Relaxed structures from a DFT study of the aqueous equilibrium [NbO(C2H3O2)(OH)2(H2O)] + H2O ⇌ [NbO(C2H3O2)(OH)3(H2O)]⁻ + H⁺; ligand, in any protonation state: acetate

They can include metastable forms and fragments. Learned potentials proposed many of the starting structures.

A dissolved species (2 C, 9 H, 1 Nb and 7 O atoms, singlet), relaxed in B3LYP-D4 in a continuum of water:
19
pbc="F F F"
Nb -1.258 0.886 0.456
O 0.765 0.438 0.623
C 1.596 -0.557 0.614
C 3.053 -0.189 0.587
O 1.217 -1.743 0.63
H 3.688 -1.083 0.603
H 3.258 0.402 -0.32
H 3.281 0.452 1.453
O -1.313 -1.298 0.89
O -0.714 -0.039 -1.747
O -1.53 1.456 2.069
O -3.094 0.579 -0.103
O -0.896 2.564 -0.448
H -1.932 -1.832 0.367
H -0.388 -1.688 0.778
H -1.441 -0.113 -2.386
H -0.294 -0.915 -1.735
H -3.297 0.113 -0.929
H -0.701 2.566 -1.399

A dissolved species (2 C, 7 H, 1 Nb and 6 O atoms, singlet), relaxed in B3LYP-D4 in a continuum of water:
16
pbc="F F F"
Nb 1.422 0.206 -0.093
O -0.148 -1.224 0.543
C -0.852 -1.024 -0.504
C -2.167 -1.69 -0.71
O -0.37 -0.191 -1.34
H -2.435 -1.703 -1.773
H -2.925 -1.105 -0.161
H -2.152 -2.705 -0.29
O 1.723 1.903 -0.952
O 2.501 -0.874 -0.9
O 2.221 0.242 1.663
O -0.287 1.593 0.963
H -0.591 1.321 1.844
H 1.795 0.738 2.381
H -0.053 2.532 1.047
H 2.316 1.981 -1.716

A dissolved species (2 C, 5 H, 1 Nb and 5 O atoms, singlet), relaxed in B3LYP-D4 in a continuum of water:
13
pbc="F F F"
Nb -0.813 -1.231 0.212
O -0.575 0.795 -0.625
C 0.656 0.865 -0.292
C 1.486 2.071 -0.552
O 1.113 -0.162 0.314
H 2.541 1.793 -0.67
H 1.398 2.729 0.33
H 1.114 2.615 -1.429
O -0.632 -2.289 -1.127
O -2.679 -0.869 0.438
O -0.342 -2.173 1.809
H -3.354 -1.1 -0.221
H 0.086 -3.045 1.814

A dissolved species (2 C, 7 H, 1 Nb and 6 O atoms, singlet), relaxed in B3LYP-D4 in a continuum of water:
16
pbc="F F F"
Nb 1.345 0.268 -0.112
O -0.168 -1.244 0.501
C -0.948 -0.955 -0.466
C -2.271 -1.615 -0.645
O -0.538 -0.037 -1.251
H -2.511 -1.706 -1.713
H -3.033 -0.968 -0.178
H -2.289 -2.594 -0.15
O 1.612 2.02 -0.872
O 2.356 -0.749 -1.069
O 2.175 0.214 1.627
O -0.28 1.569 1.158
H -0.334 2.507 0.915
H 2.908 -0.397 1.806
H -0.17 1.556 2.123
H 2.146 2.132 -1.675

A dissolved species (2 C, 7 H, 1 Nb and 6 O atoms, singlet), relaxed in B3LYP-D4 in a continuum of water:
16
pbc="F F F"
Nb 1.164 -0.761 -0.794
O -0.055 -0.003 0.693
C -1.021 0.834 0.933
C -1.447 0.933 2.37
O -1.556 1.509 0.036
H -2.261 1.657 2.491
H -0.582 1.23 2.983
H -1.77 -0.061 2.72
O 1.377 -2.404 0.182
O 1.274 -1.555 -2.554
O 2.595 0.172 -0.593
O -0.111 0.671 -1.918
H 2.099 -2.574 0.809
H -0.557 0.348 -2.718
H -0.795 1.104 -1.314
H 1.645 -1.099 -3.325

A dissolved species (2 C, 9 H, 1 Nb and 7 O atoms, singlet), relaxed in B3LYP-D4 in a continuum of water:
19
pbc="F F F"
Nb -0.056 1.597 0.256
O 0.307 -0.509 -0.302
C 0.004 -1.194 -1.354
C 0.457 -2.633 -1.357
O -0.634 -0.717 -2.317
H -0.055 -3.167 -0.541
H 0.235 -3.123 -2.313
H 1.537 -2.681 -1.15
O -1.792 0.421 1.183
O 0.957 0.699 2.072
O -1.077 1.744 -1.354
O 1.699 2.13 -0.333
O -0.63 2.938 1.205
H 0.482 0.759 2.919
H -1.001 0.914 -1.906
H -2.112 0.707 2.054
H 2.164 2.894 0.043
H -1.693 -0.544 1.226
H 1.208 -0.235 1.968

A dissolved species (2 C, 9 H, 1 Nb and 7 O atoms, singlet), relaxed in B3LYP-D4 in a continuum of water:
19
pbc="F F F"
Nb -0.045 -1.005 -0.213
O 0.077 0.327 1.607
C -0.982 0.966 1.308
C -1.488 2.097 2.137
O -1.556 0.594 0.236
H -0.939 3.005 1.837
H -1.284 1.913 3.2
H -2.559 2.259 1.962
O -1.02 -0.939 -1.926
O -0.954 -2.22 0.623
O 0.979 0.971 -1.139
O 1.829 -1.249 0.416
O 1.029 -2.521 -1.552
H -0.562 -0.619 -2.718
H 0.662 1.337 -1.979
H 1.948 0.987 -1.183
H 1.988 -0.87 1.294
H 0.89 -2.47 -2.512
H 1.988 -2.562 -1.398

A dissolved species (2 C, 9 H, 1 Nb and 7 O atoms, singlet), relaxed in B3LYP-D4 in a continuum of water:
19
pbc="F F F"
Nb 1.384 0.684 0.161
O -0.595 0.37 0.744
C -1.79 0.19 0.274
C -2.854 -0.101 1.295
O -2.047 0.254 -0.943
H -2.585 -1.016 1.846
H -3.835 -0.225 0.82
H -2.89 0.722 2.026
O 2.902 0.367 -1.014
O 1.039 -1.668 -0.392
O 2.076 -0.041 1.821
O 1.494 2.378 0.492
O 0.307 0.904 -1.791
H 3.437 1.114 -1.325
H 1.651 -2.04 -1.048
H 0.151 -1.911 -0.701
H 2.155 -1.003 1.926
H -0.661 0.646 -1.667
H 0.663 0.376 -2.523

A dissolved species (2 C, 9 H, 1 Nb and 7 O atoms, singlet), relaxed in B3LYP-D4 in a continuum of water:
19
pbc="F F F"
Nb -1.249 0.027 0.858
O -0.183 -0.227 -0.919
C 0.932 -0.679 -1.398
C 1.128 -0.492 -2.877
O 1.79 -1.237 -0.688
H 0.308 -0.992 -3.416
H 2.093 -0.898 -3.204
H 1.069 0.581 -3.117
O -2.32 1.456 0.107
O 0.418 1.782 0.996
O -1.371 0.477 2.745
O -2.281 -1.352 0.724
O 0.524 -1.184 1.575
H -3.184 1.277 -0.296
H 0.679 2.048 1.893
H 1.25 1.634 0.518
H -1.786 -0.14 3.367
H 1.009 -0.795 2.32
H 1.174 -1.286 0.812

A dissolved species with 12 outer waters (2 C, 31 H, 1 Nb and 18 O atoms, singlet), relaxed in B3LYP-D4 in a continuum of water:
52
pbc="F F F"
Nb 1.08 -0.956 -0.692
O -0.594 -2.477 -0.582
C -1.391 -1.725 -1.225
C -2.82 -2.069 -1.452
O -0.892 -0.618 -1.631
H -2.972 -3.154 -1.399
H -3.166 -1.664 -2.412
H -3.404 -1.591 -0.647
O 1.698 0.871 -0.78
O 1.775 -1.61 -2.159
O 2.018 -1.825 0.676
O -0.292 -0.117 1.065
H -0.903 0.626 0.822
H 1.766 -2.356 1.505
H 0.272 0.258 1.795
H 1.949 1.269 -1.672
O 0.456 3.31 -0.115
H 0.936 2.458 -0.206
H 0.25 3.546 -1.047
O 1.33 -3.25 2.742
H 1.059 -2.599 3.435
H 0.475 -3.622 2.415
O 1.258 0.921 3.023
H 0.904 1.761 3.355
H 2.074 1.158 2.509
O 1.816 -0.339 -4.592
H 1.759 -0.88 -3.768
H 0.944 -0.423 -5.009
O -1.838 2.05 0.51
H -2.332 2.421 1.256
H -1.048 2.642 0.375
O 3.341 1.448 1.377
H 3.599 2.382 1.345
H 2.831 1.294 0.547
O -0.227 3.416 -2.838
H -1.015 2.825 -2.708
H -0.524 4.143 -3.405
O 0.399 -1.314 4.488
H 0.79 -0.52 4.061
H -0.498 -1.368 4.093
O 2.134 1.99 -3.13
H 1.996 1.234 -3.749
H 1.299 2.512 -3.156
O -1.165 -3.987 1.718
H -1.013 -3.619 0.823
H -1.585 -3.232 2.188
O -1.887 -1.55 2.851
H -1.423 -1.036 2.149
H -2.764 -1.148 2.939
O -2.277 1.725 -2.222
H -2.339 1.944 -1.267
H -1.843 0.846 -2.199

A dissolved species with 12 outer waters (2 C, 31 H, 1 Nb and 18 O atoms, singlet), relaxed in B3LYP-D4 in a continuum of water:
52
pbc="F F F"
Nb -0.054 -0.125 -1.227
O -1.307 -1.949 -0.827
C -2.026 -1.77 -1.869
C -3.16 -2.677 -2.199
O -1.728 -0.756 -2.576
H -3.468 -2.556 -3.245
H -4.004 -2.412 -1.541
H -2.884 -3.719 -1.986
O 0.093 1.615 -1.974
O 1.152 -1.017 -2.128
O 0.727 -0.142 0.533
O -1.913 0.732 -0.148
H -2.018 1.709 -0.295
H 1.605 -0.608 0.69
H -2.067 0.565 0.822
H 0.661 1.837 -2.775
O 2.98 -1.473 0.951
H 2.859 -2.209 0.3
H 2.935 -1.892 1.824
O -0.902 5.14 0.914
H -0.567 5.937 0.476
H -0.138 4.799 1.447
O -0.472 -1.809 2.525
H -0.082 -1.299 1.784
H -0.728 -2.673 2.127
O 1.573 2.139 -4.1
H 2.316 2.723 -3.882
H 1.982 1.259 -4.303
O -2.231 0.369 2.51
H -1.47 0.956 2.715
H -1.829 -0.522 2.608
O -1.854 3.317 -0.914
H -1.08 2.958 -1.398
H -1.483 3.961 -0.262
O 2.448 -0.424 -4.482
H 2.045 -0.74 -3.64
H 3.401 -0.564 -4.375
O 0.325 1.545 2.698
H 0.621 0.951 3.426
H 0.497 1.021 1.881
O 0.846 -0.475 4.553
H 1.764 -0.771 4.646
H 0.432 -1.113 3.927
O -1.311 -3.987 1.029
H -0.627 -4.63 0.789
H -1.347 -3.357 0.274
O 2.45 -3.23 -1.087
H 1.944 -2.523 -1.549
H 1.784 -3.889 -0.838
O 1.165 4.1 2.373
H 0.9 3.161 2.555
H 1.244 4.515 3.245

A dissolved species with 12 outer waters (2 C, 33 H, 1 Nb and 19 O atoms, singlet), relaxed in B3LYP-D4 in a continuum of water:
55
pbc="F F F"
Nb 0.165 2.224 -0.325
O 2.067 1.523 -0.863
C 2.786 0.458 -0.938
C 4.242 0.657 -1.247
O 2.303 -0.689 -0.786
H 4.797 -0.284 -1.157
H 4.33 1.04 -2.277
H 4.663 1.419 -0.575
O -0.053 0.071 0.115
O -0.326 1.313 -2.522
O 0.589 2.714 1.294
O -1.776 2.211 -0.121
O 0.436 3.866 -1.281
H -0.871 -0.44 -0.175
H 0.745 -0.419 -0.222
H -1.29 1.104 -2.57
H 0.117 0.454 -2.752
H -2.351 1.761 -0.778
H 0.36 3.916 -2.265
O 3.635 0.184 2.366
H 2.857 0.6 2.806
H 3.253 -0.525 1.828
O -3.628 -1.048 1.725
H -4.595 -0.999 1.742
H -3.292 -0.156 2.008
O 0.763 -1.107 -3.119
H 1.324 -1.211 -2.325
H 0.06 -1.767 -3.016
O 0.258 3.544 -4.02
H 0.002 2.651 -3.69
H -0.54 3.897 -4.442
O -2.913 0.621 -2.12
H -3.708 0.547 -2.668
H -2.763 -0.259 -1.705
O 0.17 -1.044 2.702
H -0.575 -1.684 2.811
H -0.013 -0.59 1.853
O 1.366 1.312 3.562
H 0.848 0.485 3.465
H 1.066 1.869 2.808
O -1.844 -2.946 2.689
H -1.504 -3.324 1.849
H -2.578 -2.356 2.409
O -2.502 1.319 2.373
H -2.232 1.671 1.488
H -1.667 1.091 2.811
O -2.114 -1.435 -0.517
H -2.727 -1.348 0.254
H -1.656 -2.299 -0.394
O -0.642 -3.645 0.215
H -0.586 -4.527 -0.182
H 0.285 -3.392 0.462
O 1.788 -2.743 1.141
H 1.34 -2.165 1.8
H 2.132 -2.118 0.475

A dissolved species with 12 outer waters (2 C, 33 H, 1 Nb and 19 O atoms, singlet), relaxed in B3LYP-D4 in a continuum of water:
55
pbc="F F F"
Nb -0.138 0.613 0.438
O 1.947 0.568 0.628
C 2.943 -0.245 0.517
C 4.314 0.355 0.649
O 2.784 -1.473 0.349
H 5.065 -0.273 0.154
H 4.334 1.377 0.249
H 4.555 0.405 1.725
O 0.238 -1.503 0.907
O 0.491 -0.231 -1.712
O -0.487 1.061 2.117
O -1.897 -0.007 -0.097
O -0.081 2.297 -0.43
H -0.418 -2.143 0.527
H 1.167 -1.758 0.647
H -0.082 0.162 -2.418
H 0.403 -1.215 -1.822
H -2.396 0.434 -0.83
H 0.288 2.538 -1.336
O -1.863 -0.855 3.65
H -1.376 -0.201 3.101
H -1.248 -1.078 4.365
O -1.071 1.025 -3.568
H -1.303 0.629 -4.421
H -1.923 1.21 -3.102
O -1.904 -2.753 -0.138
H -2.121 -1.795 -0.231
H -2.282 -3.005 0.742
O -2.898 2.507 2.348
H -3.599 1.845 2.443
H -2.064 1.985 2.331
O -3.21 1.492 -1.954
H -3.14 2.3 -1.377
H -4.15 1.367 -2.149
O 1.482 0.77 4.073
H 0.775 0.902 3.403
H 1.093 1.087 4.902
O -2.617 3.511 -0.254
H -1.676 3.245 -0.335
H -2.847 3.202 0.653
O -2.747 -3.164 2.426
H -3.706 -3.182 2.566
H -2.439 -2.328 2.858
O 0.856 2.878 -2.837
H 1.662 2.31 -2.845
H 0.182 2.328 -3.293
O 2.852 0.938 -2.58
H 3.133 0.52 -3.407
H 2.1 0.387 -2.259
O 0.158 -2.912 -2.025
H -0.147 -3.142 -2.915
H -0.616 -3.061 -1.441
O 4.93 -3.222 0.346
H 4.527 -4.102 0.319
H 4.167 -2.599 0.343

A dissolved species (2 C, 8 H, 1 Nb and 7 O atoms, charge -1, singlet), relaxed in B3LYP-D4 in a continuum of water:
18
pbc="F F F"
Nb -0.189 1.644 -0.374
O 0.892 -0.227 -0.499
C 0.739 -1.457 -0.166
C 1.866 -2.389 -0.542
O -0.264 -1.887 0.449
H 1.606 -3.434 -0.335
H 2.761 -2.114 0.039
H 2.116 -2.264 -1.607
O -1.737 0.235 0.937
O -1.28 0.809 -1.808
O -1.52 3.033 0.063
O 0.894 2.62 -1.338
O 0.725 1.741 1.39
H 0.54 1.082 2.075
H -2.29 2.782 0.595
H -1.746 0.442 1.884
H -1.283 -0.654 0.856
H -1.83 0.035 -1.619

A dissolved species (2 C, 6 H, 1 Nb and 6 O atoms, charge -1, singlet), relaxed in B3LYP-D4 in a continuum of water:
15
pbc="F F F"
Nb 1.246 0.933 0.373
O 0.401 -0.434 -1.155
C -0.75 -0.688 -0.639
C -1.676 -1.625 -1.357
O -1.049 -0.15 0.458
H -1.773 -1.321 -2.41
H -2.662 -1.651 -0.877
H -1.235 -2.635 -1.345
O 1.643 -0.725 1.37
O 2.799 1.222 -0.371
O 0.141 2.319 -0.487
O 1.169 1.966 2.064
H 0.951 -1.178 1.875
H -0.814 2.374 -0.339
H 1.609 1.592 2.841

A dissolved species (2 C, 8 H, 1 Nb and 7 O atoms, charge -1, singlet), relaxed in B3LYP-D4 in a continuum of water:
18
pbc="F F F"
Nb 0.158 -0.055 -1.685
O -0.569 -0.153 1.869
C 0.293 0.665 1.475
C 0.963 1.604 2.45
O 0.661 0.774 0.25
H 0.652 1.399 3.482
H 0.7 2.641 2.186
H 2.056 1.513 2.361
O 1.167 0.98 -2.667
O 1.488 -1.432 -1.146
O -0.626 -1.152 -3.126
O -1.44 1.105 -1.473
O -1.299 -1.475 -0.285
H 1.319 -2.002 -0.382
H -1.281 -1.824 -2.887
H -2.106 0.906 -0.799
H -1.024 -2.403 -0.245
H -1.111 -1.093 0.622

A dissolved species (2 C, 6 H, 1 Nb and 6 O atoms, charge -1, singlet), relaxed in B3LYP-D4 in a continuum of water:
15
pbc="F F F"
Nb 1.143 0.864 0.515
O 0.386 -0.477 -1.093
C -0.765 -0.774 -0.605
C -1.649 -1.731 -1.349
O -1.099 -0.265 0.496
H -1.646 -1.495 -2.423
H -2.673 -1.712 -0.953
H -1.237 -2.746 -1.231
O 1.487 -0.816 1.51
O 2.675 1.222 -0.232
O 0.013 2.242 -0.35
O 1.067 1.825 2.245
H 2.376 -1.193 1.424
H -0.942 2.284 -0.193
H 0.862 2.772 2.238

A dissolved species (2 C, 6 H, 1 Nb and 6 O atoms, charge -1, singlet), relaxed in B3LYP-D4 in a continuum of water:
15
pbc="F F F"
Nb -0.716 -0.12 1.347
O 0.494 0.994 -0.56
C 0.713 -0.161 -1.009
C 1.433 -0.395 -2.305
O 0.282 -1.17 -0.34
H 0.691 -0.695 -3.063
H 1.942 0.516 -2.643
H 2.15 -1.222 -2.198
O -2.164 0.217 0.027
O -1.293 1.454 2.403
O -1.276 -1.55 2.168
O 1.101 0.075 2.094
H -2.872 -0.446 0.007
H -2.208 1.757 2.302
H 1.722 0.745 1.769

A dissolved species (2 C, 8 H, 1 Nb and 7 O atoms, charge -1, singlet), relaxed in B3LYP-D4 in a continuum of water:
18
pbc="F F F"
Nb -1.526 -0.336 -0.059
O 0.596 -0.471 0.497
C 1.669 0.185 0.253
C 2.963 -0.46 0.686
O 1.678 1.3 -0.325
H 2.877 -0.823 1.721
H 3.807 0.236 0.598
H 3.149 -1.338 0.045
O -3.253 0.109 -0.874
O -1.746 -2.251 0.198
O -0.718 -0.491 -1.921
O -0.862 1.869 -0.534
O -1.802 0.322 1.558
H -1.098 2.464 0.196
H -3.942 0.494 -0.312
H 0.036 -0.013 -2.291
H -1.972 -2.603 1.073
H 0.143 1.805 -0.512

A dissolved species (2 C, 6 H, 1 Nb and 6 O atoms, charge -1, singlet), relaxed in B3LYP-D4 in a continuum of water:
15
pbc="F F F"
Nb -0.46 -0.964 0.999
O 0.886 -0.421 -0.698
C 0.553 0.812 -0.826
C 1.186 1.635 -1.909
O -0.313 1.282 -0.042
H 0.839 1.259 -2.885
H 2.279 1.514 -1.879
H 0.917 2.694 -1.81
O -1.866 -1.047 -0.419
O 0.892 -0.051 2.136
O 0.025 -2.63 1.091
O -1.832 -0.636 2.38
H -1.964 -1.891 -0.884
H 1.593 -0.601 2.519
H -2.734 -0.956 2.227

A dissolved species with 12 outer waters (2 C, 32 H, 1 Nb and 19 O atoms, charge -1, singlet), relaxed in B3LYP-D4 in a continuum of water:
54
pbc="F F F"
Nb 0.665 0.271 0.803
O -0.921 0.734 4.047
C 0.234 1.167 3.866
C 0.995 1.855 4.97
O 0.861 1.065 2.742
H 0.401 1.912 5.89
H 1.274 2.868 4.64
H 1.93 1.305 5.16
O 2.259 0.748 0.243
O 1.066 -1.496 1.599
O -0.106 -0.625 -0.792
O -0.313 1.951 0.321
O -1.573 -0.269 1.686
H 0.342 -2.137 1.757
H -0.416 -1.56 -0.773
H -1.294 1.961 0.311
H -1.67 -1.248 1.709
H -1.492 0.034 2.632
O -1.026 -3.226 -1.16
H -1.774 -2.935 -1.738
H -0.271 -3.406 -1.771
O -1.302 -3.003 1.533
H -1.245 -3.22 0.571
H -1.725 -3.759 1.966
O -0.342 1.527 -3.986
H 0.241 0.748 -3.844
H -0.024 2.173 -3.31
O 2.705 -1.518 3.793
H 2.127 -1.526 2.991
H 3.138 -2.384 3.79
O -2.18 0.347 -2.233
H -1.711 0.831 -2.952
H -1.43 0.028 -1.667
O 0.526 3.207 -1.949
H 0.239 2.744 -1.121
H 1.494 3.201 -1.912
O -3.119 1.48 0.159
H -2.939 1.163 -0.753
H -2.774 0.76 0.73
O -3.005 -2.2 -2.781
H -3.908 -2.303 -2.445
H -2.786 -1.242 -2.647
O 1.139 -3.419 -2.87
H 1.247 -2.456 -3.07
H 0.948 -3.835 -3.725
O 3.54 0.552 -2.163
H 3.128 0.681 -1.273
H 3.671 1.447 -2.511
O 1.239 -0.668 -3.141
H 0.748 -0.614 -2.281
H 2.112 -0.264 -2.925
O 0.483 4.215 1.673
H 0.397 4.93 1.027
H 0.2 3.405 1.184

A dissolved species with 12 outer waters (2 C, 32 H, 1 Nb and 19 O atoms, charge -1, singlet), relaxed in B3LYP-D4 in a continuum of water:
54
pbc="F F F"
Nb -0.448 0.514 -0.862
O -0.463 -0.26 2.63
C 0.336 0.621 2.236
C 1.349 1.22 3.175
O 0.325 1.086 1.038
H 2.31 1.364 2.662
H 1.478 0.596 4.069
H 0.984 2.213 3.484
O 0.836 1.218 -1.857
O 0.379 -1.228 -0.443
O -1.592 -0.342 -2.224
O -1.575 2.129 -0.713
O -2.187 -0.347 0.62
H -0.051 -2.071 -0.191
H -2.098 -1.137 -1.97
H -2.39 2.166 -0.17
H -2.502 -1.216 0.269
H -1.678 -0.508 1.457
O -3.845 1.797 0.957
H -4.659 1.704 0.438
H -3.41 0.913 0.912
O 1.6 3.818 -1.549
H 2.566 3.831 -1.614
H 1.349 2.872 -1.692
O 4.543 -1.418 -0.843
H 4.742 -2.284 -1.231
H 4.021 -0.943 -1.537
O 3.099 -0.034 -2.736
H 2.795 -0.632 -3.435
H 2.275 0.409 -2.41
O -0.515 -3.824 0.272
H -0.078 -4.424 -0.351
H 0.08 -3.799 1.073
O 2.574 -1.53 1.131
H 3.327 -1.561 0.498
H 1.792 -1.336 0.556
O -2.029 0.915 -4.58
H -2.919 0.698 -4.895
H -1.916 0.39 -3.746
O 0.161 -2.186 4.444
H -0.101 -1.421 3.874
H -0.672 -2.536 4.794
O 0.754 4.525 0.996
H 0.622 5.484 0.957
H 1.059 4.281 0.09
O 1.242 -3.633 2.317
H 0.845 -3.195 3.105
H 1.825 -2.941 1.921
O -1.945 3.371 -3.163
H -1.997 2.578 -3.739
H -1.814 2.988 -2.265
O -2.763 -2.608 -0.742
H -2.042 -3.166 -0.37
H -3.578 -3.123 -0.648

A dissolved species with 12 outer waters (2 C, 30 H, 1 Nb and 18 O atoms, charge -1, singlet), relaxed in B3LYP-D4 in a continuum of water:
51
pbc="F F F"
Nb 0.101 1.201 -0.163
O -1.238 0.153 -1.491
C -2.294 -0.528 -1.194
C -3.096 -1.047 -2.358
O -2.633 -0.755 -0.015
H -2.475 -1.758 -2.927
H -3.346 -0.218 -3.036
H -4.01 -1.548 -2.017
O 0.717 -0.631 0.277
O 1.168 1.836 -1.391
O -1.341 2.439 0.098
O 0.892 1.817 1.565
H 0.222 -1.058 1.02
H -2.016 2.347 0.828
H 1.788 1.495 1.832
O -3.017 2.186 2.205
H -3.673 1.481 2
H -2.343 1.76 2.781
O 1.989 -1.264 -3.713
H 2.578 -0.672 -3.187
H 1.197 -0.711 -3.913
O -0.85 0.998 3.485
H -0.15 1.34 2.869
H -0.539 1.185 4.383
O 3.487 0.433 -2.082
H 2.72 1.013 -1.884
H 3.586 -0.091 -1.253
O -4.792 0.195 1.39
H -4.119 -0.259 0.835
H -5.033 -0.451 2.071
O -0.301 0.273 -4.096
H -0.953 -0.173 -4.657
H -0.687 0.241 -3.19
O 3.41 0.94 2.315
H 3.553 0.173 1.712
H 3.397 0.56 3.207
O 3.406 -0.962 0.341
H 3.554 -1.921 0.177
H 2.419 -0.872 0.341
O -1.088 -1.462 2.192
H -1.699 -1.194 1.471
H -1.026 -0.665 2.764
O 3.349 -3.622 -0.492
H 3.15 -4.293 0.178
H 2.47 -3.385 -0.89
O 0.346 4.363 2.409
H 0.557 3.451 2.089
H -0.508 4.566 2.001
O 1.002 -2.701 -1.571
H 1.339 -2.238 -2.377
H 0.832 -1.968 -0.935

A dissolved species with 12 outer waters (2 C, 30 H, 1 Nb and 18 O atoms, charge -1, singlet), relaxed in B3LYP-D4 in a continuum of water:
51
pbc="F F F"
Nb 0.294 0.313 -0.256
O -1.227 -0.28 -1.772
C -2.233 -0.406 -0.994
C -3.573 -0.786 -1.54
O -2.05 -0.168 0.236
H -4.038 0.122 -1.958
H -4.222 -1.179 -0.747
H -3.464 -1.515 -2.354
O 0.406 -1.584 0.187
O 1.636 0.468 -1.406
O -0.508 2.119 -0.395
O 0.892 0.801 1.537
H -0.078 -2.011 0.94
H -1.037 2.442 0.358
H 1.089 0.124 2.232
O -0.429 3.5 -2.761
H -0.631 2.823 -3.447
H -0.537 3.027 -1.9
O -0.86 1.522 -4.688
H -0.104 0.906 -4.517
H -0.703 1.869 -5.579
O 4.085 -0.743 -1.478
H 4.703 -0.195 -0.971
H 3.237 -0.237 -1.474
O 2.897 -2.736 0.084
H 3.408 -2.091 -0.458
H 1.985 -2.355 0.1
O 1.372 -1.086 3.465
H 2.214 -1.57 3.25
H 1.469 -0.767 4.375
O -0.694 -2.64 2.454
H -0.038 -2.118 2.969
H -1.551 -2.176 2.576
O 3.572 -2.449 2.689
H 3.384 -2.558 1.717
H 4.375 -1.909 2.733
O -3.072 -1.142 2.506
H -3.925 -1.594 2.424
H -2.853 -0.802 1.602
O -1.056 2.631 2.415
H -0.332 1.987 2.247
H -1.719 2.131 2.943
O 1.26 -0.125 -4.085
H 1.004 -1.058 -4.137
H 1.402 0.043 -3.124
O 2.339 2.957 -2.56
H 2.206 2.082 -2.141
H 1.417 3.269 -2.694
O -2.902 1.188 3.959
H -3.769 1.621 3.965
H -3.044 0.339 3.474
